Relaxed surfaces of CaLaPt (P4/mmm)

Miller indices refer to the conventional cell with roughly a = 4.1 Å, c = 5.8 Å. A slab's termination, or an adsorbate's site, needn't be the most stable one. Unless it was free, the lattice is the bulk crystal's, which may come from another functional.

A (110) slab (5 Ca, 5 La and 5 Pt atoms), relaxed in r2SCAN:
15
Lattice="5.8464 0 0 0 5.8448 0 0 0 27.3296" pbc="T T F"
Ca 0 0 7.784
Pt 2.923 0 7.84
La 2.923 2.922 7.977
La 2.923 0 10.707
Ca 0 2.922 10.733
Pt 2.923 2.922 10.762
Ca 0 0 13.665
Pt 2.923 0 13.665
La 2.923 2.922 13.665
La 2.923 0 16.622
Ca 0 2.922 16.597
Pt 2.923 2.922 16.567
La 2.923 2.922 19.353
Ca 0 0 19.545
Pt 2.923 0 19.49

A (001) slab (3 Ca, 3 La and 3 Pt atoms), relaxed in r2SCAN with the first 3 atoms held:
9
Lattice="4.1329 0 0 0 4.1329 0 0 0 30.2561" pbc="T T F"
Pt 0 0 13.666
La 2.066 2.066 13.666
Ca 0 0 16.59
La 2.066 2.066 7.753
Pt 0 0 7.89
Ca 0 0 10.737
Pt 0 0 19.509
La 2.066 2.066 19.576
Ca 0 0 22.34

A (210) slab (16 Ca, 16 La and 16 Pt atoms), relaxed in r2SCAN:
48
Lattice="5.8464 0 0 0 18.483 0 0 0 30.4264" pbc="T T F"
La 2.923 17.801 8.039
Pt 2.923 1.92 8.803
Ca 0 1.979 8.764
Ca 0 11.184 8.826
Pt 2.923 11.162 8.811
La 2.923 13.748 9.79
La 2.923 4.623 9.856
Ca 0 16.584 10.499
Pt 2.923 16.597 10.494
Ca 0 7.39 10.553
Pt 2.923 7.357 10.577
La 2.923 0.908 11.506
La 2.923 10.177 11.46
Ca 0 3.724 12.469
Pt 2.923 3.689 12.48
Ca 0 12.94 12.471
Pt 2.923 12.945 12.481
La 2.923 6.506 13.34
La 2.923 15.733 13.362
Ca 0 0.009 14.282
Pt 2.923 0.001 14.285
Pt 2.923 9.249 14.283
Ca 0 9.257 14.261
La 2.923 2.774 15.216
La 2.923 12.013 15.21
Pt 2.923 5.538 16.143
Ca 0 14.778 16.144
Pt 2.923 14.785 16.141
Ca 0 5.53 16.165
La 2.923 8.281 17.087
La 2.923 17.536 17.065
Pt 2.923 1.842 17.946
Pt 2.923 11.098 17.947
Ca 0 1.846 17.956
Ca 0 11.063 17.957
La 2.923 13.879 18.92
La 2.923 4.61 18.966
Pt 2.923 7.429 19.849
Ca 0 7.396 19.873
Ca 0 16.686 19.928
Pt 2.923 16.672 19.932
La 2.923 1.039 20.637
La 2.923 10.164 20.57
Ca 0 3.602 21.601
Pt 2.923 3.624 21.616
Pt 2.923 12.867 21.623
Ca 0 12.807 21.662
La 2.923 15.468 22.387

A (111) slab (12 Ca, 12 La and 12 Pt atoms), relaxed in r2SCAN:
36
Lattice="5.8448 0 0 0 13.0723 0 0 0 31.3242" pbc="T T F"
Pt 2.922 1.458 7.907
La 0 1.36 8.03
Ca 2.922 4.003 9.11
Ca 0 10.457 9.244
La 2.922 0.111 10.386
Pt 2.922 6.574 10.41
Pt 0 13.028 10.419
La 0 6.431 10.607
Ca 2.922 9.141 11.722
Ca 0 2.6 11.798
La 2.922 5.243 12.982
Pt 2.922 11.777 12.984
Pt 0 5.242 13.126
La 0 11.709 13.051
Ca 2.922 1.284 14.35
Ca 0 7.87 14.402
Pt 2.922 3.901 15.621
La 2.922 10.502 15.606
La 0 3.882 15.718
Pt 0 10.484 15.703
Ca 2.922 6.515 16.922
Ca 0 0.028 16.974
Pt 2.922 9.143 18.198
Pt 0 2.607 18.34
La 2.922 2.676 18.274
La 0 9.142 18.342
Ca 2.922 11.785 19.526
Ca 0 5.244 19.602
La 2.922 7.954 20.718
La 0 1.201 20.939
Pt 2.922 1.357 20.905
Pt 0 7.811 20.915
Ca 2.922 3.928 22.08
Ca 0 10.382 22.215
La 2.922 13.024 23.294
Pt 0 12.927 23.417
